Relaxed structures from a DFT study of an interstitial O2 molecule in amorphous InGaZnO4 of low density (5.24 g/cm³)

They can include metastable forms and reference structures, such as a clean host or a free molecule. Learned potentials proposed many of the starting structures, and made any amorphous part.

A periodic cell (24 Ga, 24 In, 98 O and 24 Zn atoms, charge -2), relaxed in HSE06:
170
Lattice="13.4297 0 0 0 13.4297 0 0 0 13.4297" pbc="T T T"
In 7.488 5.118 0.041
O 4.129 1.925 0.157
O 8.78 9.873 0.421
O 6.997 1.628 0.532
O 12.747 2.337 0.642
O 10.066 1.666 0.91
O 11.217 8.039 0.85
Ga 9.777 11.259 1.122
O 1.88 2.939 1.426
O 8.303 6.4 1.423
In 9.25 8.152 1.44
O 2.035 13.394 1.351
Ga 4.986 10.626 1.536
O 5.174 12.561 1.552
O 7.863 3.791 1.74
O 3.514 5.292 1.705
In 13.147 8.257 1.791
O 12.506 13.245 1.808
O 8.697 12.439 1.987
In 0.612 1.258 2.109
In 11.344 2.886 2.142
Ga 3.509 3.496 2.128
Ga 6.681 2.49 2.18
O 3.359 10.523 2.281
Zn 9.356 0.696 2.496
O 10.805 10.62 2.489
Zn 3.142 12.457 2.547
O 1.587 7.757 2.572
O 10.872 4.78 2.736
Zn 8.911 5.052 2.749
O 6.422 10.441 2.694
In 6.826 12.59 2.832
O 5.062 2.874 2.908
Zn 12.413 11.683 2.968
O 0.098 9.968 3.087
O 7.554 1.203 3.168
In 2.37 6.023 3.306
Zn 2.143 9.453 3.293
O 12.122 7.427 3.444
O 8.757 8.359 3.45
O 0.454 5.017 3.539
O 12.852 2.407 3.593
O 10.362 1.679 3.753
Ga 12.148 5.63 3.786
O 1.711 1.537 3.946
O 2.852 3.957 3.885
Zn 9.77 10.007 3.938
Ga 1.08 3.324 4.236
Ga 6.721 9.596 4.265
O 3.001 12.488 4.445
O 8.14 5.349 4.525
O 6.293 7.86 4.644
Ga 11.865 1.168 4.677
Ga 8.029 7.163 4.702
O 12.225 12.789 4.721
In 12.774 8.851 4.817
O 6.719 12.821 4.841
Zn 4.368 3.235 4.918
Zn 7.974 0.915 5.083
O 3.331 6.593 5.06
O 8.197 10.43 5.103
O 2.915 9.314 5.213
Ga 2.526 0.61 5.275
O 11.072 9.837 5.405
Zn 3.755 11.094 5.457
O 11.862 5.438 5.591
Zn 4.544 8.085 5.553
O 5.547 10.324 5.585
O 4.077 1.48 5.713
O 6.685 2.293 5.751
O 0.998 3.679 6.041
In 7.686 4.022 6.081
O 0.486 7.634 6.082
O 0.358 10.356 6.103
O 8.876 7.683 6.244
Ga 6.891 11.558 6.151
O 11.895 1.934 6.373
In 12.125 11.602 6.439
Ga 1.625 9.081 6.541
O 8.929 0.243 6.575
Zn 11.201 3.983 6.612
O 4.426 4.328 6.582
Ga 5.568 1.081 6.658
In 0.212 5.579 6.673
Ga 3.368 5.814 6.706
O 1.499 0.651 6.82
In 9.459 9.676 6.809
O 9.443 3.443 6.912
Zn 10.053 1.64 7.235
O 5.827 12.749 7.229
O 3.211 11.523 7.348
In 0.311 2.334 7.453
O 7.113 5.386 7.462
O 4.458 7.204 7.538
O 10.483 11.293 7.592
O 7.801 10.892 7.7
O 1.914 5.839 7.83
O 12.635 4.191 8.044
In 8.639 6.697 8.033
In 1.528 12.391 8.062
O 5.421 1.829 8.34
Zn 4.421 3.47 8.326
O 2.05 8.934 8.301
Ga 4.781 11.652 8.276
O 12.972 12.259 8.25
Ga 5.74 6.169 8.429
In 9.09 12.586 8.414
O 9.417 8.682 8.695
O 5.286 9.968 8.74
Zn 1.086 7.362 8.94
O 10.448 0.79 8.954
O 6.945 7.458 9.045
O 12.685 6.912 9.19
O 2.682 3.438 9.35
In 7.305 9.602 9.251
O 0.23 1.547 9.366
O 9.93 5.947 9.405
In 3.81 8.592 9.387
Zn 12.216 0.095 9.452
O 4.855 5.024 9.523
O 7.52 0.042 9.605
Ga 5.837 0.75 9.748
In 10.9 7.797 9.831
O 4.76 12.614 9.843
In 12.232 4.977 9.957
O 2.003 12.652 10.072
Zn 2.98 5.265 10.245
Zn 1.912 1.132 10.345
O 3.325 2.469 10.257
O 2.311 7.104 10.434
O 9.332 11.718 10.443
Zn 10.215 1.85 10.567
O 10.695 3.694 10.568
O 5.064 7.893 10.962
Ga 3.425 11.905 10.973
Zn 12.99 2.279 11.136
Zn 6.949 7.426 11.094
O 3.39 10.075 11.106
Ga 9.616 5.101 11.246
O 7.634 9.284 11.194
Ga 8.234 12.958 11.246
O 11.894 0.77 11.396
O 5.763 1.582 11.362
O 0.059 4.075 11.405
O 11.322 9.071 11.394
O 11.197 6.272 11.613
Zn 10.42 10.729 11.625
O 9.028 1.06 11.845
O 8.186 6.192 11.763
In 4.6 3.221 11.958
O 1.442 1.545 12.234
O 2.911 4.6 12.183
Zn 1.733 7.519 12.217
Ga 4.331 8.934 12.283
O 7.036 12.295 12.442
O 8.868 3.844 12.549
O 3.727 12.842 12.498
Ga 11.796 7.711 12.596
Zn 7.241 10.366 12.707
O 5.554 4.816 12.902
In 1.245 3.54 13.005
In 5.622 0.28 13.109
O 0.129 7.763 13.148
O 10.71 11.944 13.134
Ga 8.617 2.177 13.243
O 3.337 7.731 13.222
Ga 2.718 0.748 13.308
In 11.627 0.415 13.426
Zn 3.982 5.909 13.388
O 5.454 9.841 13.406

A periodic cell (24 Ga, 24 In, 96 O and 24 Zn atoms), relaxed in r2SCAN:
168
Lattice="13.4297 0 0 0 13.4297 0 0 0 13.4297" pbc="T T T"
O 5.454 9.856 0.035
In 7.785 5.319 0.109
Zn 4.152 6.005 0.062
O 6.781 2.001 0.284
O 4.107 2.029 0.427
O 8.772 9.852 0.45
O 12.464 2.28 0.568
O 11.271 8.053 0.862
O 9.899 1.597 0.993
Ga 9.691 11.265 1.181
O 1.736 2.793 1.314
O 1.91 13.353 1.288
O 3.1 5.077 1.353
O 8.409 6.528 1.607
Ga 4.929 10.645 1.583
O 5.108 12.591 1.57
O 8.061 3.783 1.715
In 9.399 8.281 1.652
In 13.166 8.301 1.808
O 12.36 13.189 1.805
Ga 3.431 3.315 2.007
In 0.459 1.216 2.056
Ga 6.677 2.64 2.115
In 11.152 2.873 2.144
O 3.266 10.504 2.249
O 8.65 12.277 2.293
Zn 9.249 0.606 2.531
O 10.799 10.51 2.46
Zn 2.973 12.415 2.518
O 1.59 7.751 2.575
O 10.827 4.768 2.773
O 6.331 10.524 2.789
O 5.107 3.163 2.852
Zn 8.914 5.106 2.856
O 7.408 1.211 2.971
Zn 12.368 11.658 3.01
In 6.666 12.65 2.991
In 2.302 5.934 3.181
O 0.087 9.975 3.221
O 12.043 7.412 3.409
Zn 2.15 9.42 3.366
O 12.665 2.332 3.526
O 0.388 4.96 3.46
O 8.683 8.567 3.589
O 2.802 3.897 3.751
Ga 12.12 5.616 3.777
O 1.602 1.511 3.898
O 10.058 1.609 3.959
Zn 9.733 10.305 4.007
Ga 1.014 3.291 4.182
Ga 6.774 9.679 4.34
O 3.039 12.514 4.406
O 8.146 5.459 4.568
Ga 11.712 1.157 4.698
O 6.285 7.952 4.744
O 12.118 12.792 4.701
Zn 4.392 3.321 4.798
Ga 8.03 7.268 4.787
In 12.638 8.802 4.813
O 3.303 6.567 4.926
Zn 8.261 1.049 5.026
O 6.744 13.098 5.006
Ga 2.586 0.669 5.205
O 2.91 9.373 5.24
O 8.229 10.612 5.179
O 11.11 9.991 5.445
O 4.198 1.518 5.512
Zn 4.475 8.1 5.467
Zn 3.807 11.155 5.47
O 11.854 5.518 5.595
O 5.622 10.507 5.619
O 6.867 2.313 5.715
O 0.961 3.694 5.969
In 7.74 4.088 6.075
O 0.433 7.834 6.135
Ga 6.979 11.701 6.229
O 8.934 7.755 6.311
O 11.838 1.984 6.351
Ga 5.689 1.033 6.451
O 4.485 4.373 6.471
O 0.56 10.775 6.537
In 12.104 11.764 6.531
O 9.042 0.204 6.607
Zn 11.212 4.048 6.646
Ga 3.382 5.84 6.608
Ga 1.607 9.255 6.596
In 0.211 5.633 6.662
O 1.646 0.697 6.787
In 9.523 9.728 6.899
O 9.463 3.523 7.002
Zn 10.027 1.705 7.291
In 0.301 2.262 7.348
O 7.153 5.469 7.441
O 4.443 7.283 7.415
O 3.283 11.51 7.364
O 5.917 12.824 7.36
O 1.946 5.857 7.738
O 7.885 10.954 7.762
O 10.591 11.262 7.802
In 1.47 12.318 7.918
O 12.666 4.226 7.999
In 8.715 6.722 8.101
O 12.93 12.837 8.144
O 5.392 1.83 8.232
Zn 4.891 3.606 8.176
Ga 5.792 6.377 8.278
O 2.071 8.956 8.329
Ga 4.826 11.676 8.297
In 9.155 12.63 8.491
O 9.498 8.676 8.796
O 5.391 10.011 8.793
Zn 1.229 7.312 8.94
O 10.387 0.915 9.043
O 6.993 7.549 9.061
O 12.824 6.857 9.158
O 4.955 5.115 9.345
O 0.234 1.942 9.374
O 10.025 5.861 9.409
In 3.83 8.77 9.383
In 7.438 9.719 9.356
Zn 12.255 0.51 9.523
O 7.542 0.155 9.679
Ga 5.821 0.766 9.673
In 11.054 7.75 9.825
O 4.758 12.645 9.869
In 12.524 4.898 9.962
O 1.929 12.613 10.032
Zn 1.387 0.958 10.467
O 2.385 7.248 10.501
O 9.161 11.638 10.481
Zn 10.223 1.944 10.641
Zn 3.788 5.921 10.639
O 10.992 3.705 10.831
O 5.006 7.695 10.981
Ga 3.394 11.99 10.977
Zn 6.982 7.414 11.091
O 3.502 10.127 11.129
Ga 9.786 5.187 11.238
O 5.524 1.563 11.317
O 7.455 9.292 11.306
Ga 8.227 13.006 11.306
O 11.334 9.11 11.385
O 11.986 0.976 11.488
O 11.33 6.334 11.598
Zn 10.282 10.646 11.643
O 0.189 4.313 11.684
O 8.354 6.318 11.764
O 9.053 1.107 11.917
O 3.451 4.53 11.969
O 1.758 1.749 12.122
Zn 12.486 2.8 12.074
Zn 1.756 7.654 12.258
Ga 4.4 8.939 12.29
In 5.123 3.244 12.397
O 8.962 3.914 12.5
O 3.701 12.901 12.537
Ga 11.844 7.791 12.601
O 7.1 12.356 12.587
Zn 7.235 10.403 12.822
In 1.741 3.754 12.887
O 10.486 11.955 13.113
In 5.596 0.236 13.155
O 5.794 5.031 13.171
O 0.176 7.934 13.156
Ga 8.59 2.293 13.269
O 3.4 7.742 13.259
In 11.457 0.34 13.41
Ga 2.714 0.828 13.37
